Relaxed crystal structures

Na4BaTi2Si10B2O30 (P-1), relaxed in r2SCAN+rVV10:
{"group": "P-1", "cell": {"a": 7.166, "b": 9.687, "c": 9.691, "alpha": 119.43, "beta": 91.99, "gamma": 91.61}, "sites": [["Na", "2i", 0.4889, 0.7285, 0.2858], ["Na", "2i", 0.4908, 0.2959, 0.2963], ["Ba", "1a", 0, 0, 0], ["Ti", "2i", 0.4966, 0.0843, 0.9128], ["Si", "2i", 0.1877, 0.0628, 0.3715], ["Si", "2i", 0.1915, 0.3779, 0.0732], ["Si", "2i", 0.1997, 0.4106, 0.5737], ["Si", "2i", 0.2348, 0.5898, 0.9239], ["Si", "2i", 0.2363, 0.9075, 0.5803], ["B", "2i", 0.2147, 0.576, 0.4039], ["O", "2i", 0.017, 0.5883, 0.4113], ["O", "2i", 0.0328, 0.667, 0.9294], ["O", "2i", 0.0353, 0.9253, 0.6632], ["O", "2i", 0.2105, 0.9276, 0.4223], ["O", "2i", 0.2127, 0.4292, 0.9374], ["O", "2i", 0.2684, 0.2322, 0.5217], ["O", "2i", 0.2695, 0.5256, 0.2415], ["O", "2i", 0.2774, 0.4586, 0.4485], ["O", "2i", 0.2861, 0.0318, 0.2142], ["O", "2i", 0.2907, 0.2165, 0.0325], ["O", "2i", 0.3096, 0.5277, 0.7455], ["O", "2i", 0.3123, 0.7308, 0.5149], ["O", "2i", 0.3714, 0.907, 0.9076], ["O", "2i", 0.3808, 0.7158, 0.0547], ["O", "2i", 0.3826, 0.0408, 0.7067]]}

NaSi3BO8 (P-1), relaxed in r2SCAN+rVV10:
{"group": "P-1", "cell": {"a": 7.412, "b": 7.153, "c": 6.798, "alpha": 106.98, "beta": 100.57, "gamma": 115.7}, "sites": [["Na", "2i", 0.2465, 0.2633, 0.1313], ["B", "2i", 0.853, 0.171, 0.2215], ["Si", "2i", 0.1961, 0.8158, 0.2094], ["Si", "2i", 0.6002, 0.7999, 0.3188], ["Si", "2i", 0.8161, 0.5422, 0.3534], ["O", "2i", 0.8727, 0.1417, 1.0031], ["O", "2i", 0.6058, 0.565, 0.2742], ["O", "2i", 0.7539, 0.9396, 0.2132], ["O", "2i", 0.9801, 0.648, 0.2344], ["O", "2i", 0.7264, 0.273, 0.271], ["O", "2i", 0.3481, 0.7066, 0.2006], ["O", "2i", 0.0758, 0.3143, 0.3828], ["O", "2i", 0.3273, 0.0636, 0.4183]]}

NaSi2(AsO4)3 (R-3), relaxed in r2SCAN+rVV10:
{"group": "R-3", "cell": {"a": 8.153, "c": 21.409}, "sites": [["Na", "3a", 0, 0, 0], ["Na", "3b", 0, 0, 0.5], ["Si", "6c", 0, 0, 0.1397], ["Si", "6c", 0, 0, 0.3553], ["As", "18f", 0.2779, 0.0012, 0.2513], ["O", "18f", 0.174, 0.9841, 0.1827], ["O", "18f", 0.2071, 0.0921, 0.3093], ["O", "18f", 0.158, 0.1773, 0.0864], ["O", "18f", 0.0871, 0.8854, 0.4059]]}

NaB3O5 (Pna21), relaxed in r2SCAN+rVV10:
{"group": "Pna2_1", "cell": {"a": 9.087, "b": 7.842, "c": 4.838}, "sites": [["Na", "4a", 0.0847, 0.927, 0.07], ["B", "4a", -0.0025, 0.3539, 0.9072], ["B", "4a", 0.1911, 0.5432, 0.0801], ["B", "4a", 0.1617, 0.2469, 0.2563], ["O", "4a", 0.082, 0.4943, 0.8752], ["O", "4a", 0.1294, 0.6735, 0.2648], ["O", "4a", 0.0456, 0.2188, 1.0725], ["O", "4a", 0.2383, 0.3948, 0.2512], ["O", "4a", 0.3212, 0.6132, 0.9369]]}

NaGeSi2BO8 (P-1), relaxed in r2SCAN+rVV10:
{"group": "P-1", "cell": {"a": 7.554, "b": 7.164, "c": 6.869, "alpha": 107.52, "beta": 99.7, "gamma": 115.94}, "sites": [["Na", "2i", 0.2439, 0.2698, 0.1291], ["B", "2i", 0.8568, 0.1669, 0.23], ["Ge", "2i", 0.202, 0.8114, 0.2015], ["Si", "2i", 0.6046, 0.7917, 0.3208], ["Si", "2i", 0.816, 0.5347, 0.3524], ["O", "2i", 0.8768, 0.1315, 0.0119], ["O", "2i", 0.61, 0.5566, 0.2763], ["O", "2i", 0.764, 0.937, 0.2255], ["O", "2i", 0.9716, 0.6275, 0.223], ["O", "2i", 0.7291, 0.2653, 0.2764], ["O", "2i", 0.3578, 0.6896, 0.1901], ["O", "2i", 0.0748, 0.3148, 0.3877], ["O", "2i", 0.3419, 0.0797, 0.4211]]}

NaSi3BO8 (P21), relaxed in r2SCAN+rVV10:
{"group": "P2_1", "cell": {"a": 4.67, "b": 8.315, "c": 7.893, "beta": 88.44}, "sites": [["Na", "2a", -0.2694, 0.02, -0.0285], ["B", "2a", -0.1869, 0.3507, 0.1933], ["Si", "2a", 0.2341, 0.8509, 0.1745], ["Si", "2a", -0.2507, 0.6716, 0.317], ["Si", "2a", 0.3033, 0.1939, 0.299], ["O", "2a", 0.9017, 0.5152, 0.2375], ["O", "2a", 0.5017, 0.3336, 0.215], ["O", "2a", 0.9677, 0.2326, 0.2878], ["O", "2a", 0.3757, 0.0277, 0.1915], ["O", "2a", 0.9794, 0.8197, 0.313], ["O", "2a", 0.4876, 0.7191, 0.1928], ["O", "2a", -0.1014, 0.3267, 0.0094], ["O", "2a", 0.6197, 0.6537, 0.5066]]}

NaSi3BO8 (P-1), relaxed in r2SCAN+rVV10:
{"group": "P-1", "cell": {"a": 7.308, "b": 7.272, "c": 6.819, "alpha": 107.89, "beta": 99.55, "gamma": 114.92}, "sites": [["Na", "2i", 0.2542, 0.3292, 0.0945], ["Si", "2i", 0.8324, 0.1572, 0.2085], ["Si", "2i", 0.2156, 0.8326, 0.2484], ["B", "2i", 0.5862, 0.7963, 0.315], ["Si", "2i", 0.8045, 0.5668, 0.3582], ["O", "2i", 0.8561, 0.1278, 0.9699], ["O", "2i", 0.6034, 0.5929, 0.2746], ["O", "2i", 0.7076, 0.9114, 0.1951], ["O", "2i", 0.9839, 0.6573, 0.2477], ["O", "2i", 0.7165, 0.3007, 0.2832], ["O", "2i", 0.3564, 0.7128, 0.2177], ["O", "2i", 0.0823, 0.3019, 0.3752], ["O", "2i", 0.3297, 0.0659, 0.4539]]}

NaSiB3O7 (P21), relaxed in r2SCAN+rVV10:
{"group": "P2_1", "cell": {"a": 4.543, "b": 4.264, "c": 11.265, "beta": 90.42}, "sites": [["Na", "2a", 0.3115, 0.87, 0.6976], ["Si", "2a", 0.1675, 0.865, 0.1363], ["B", "2a", 0.1693, 0.8785, 0.3845], ["B", "2a", 0.6664, 0.8486, 0.9989], ["B", "2a", 0.6804, 0.8513, 0.5015], ["O", "2a", 0.7368, 0.2624, 0.7352], ["O", "2a", 0.8297, 0.79, 0.1046], ["O", "2a", 0.8618, 0.8062, 0.3997], ["O", "2a", 0.2328, 0.231, 0.1103], ["O", "2a", 0.2295, 0.2084, 0.3906], ["O", "2a", 0.6323, 0.2028, 0.976], ["O", "2a", 0.6287, 0.2076, 0.5267]]}
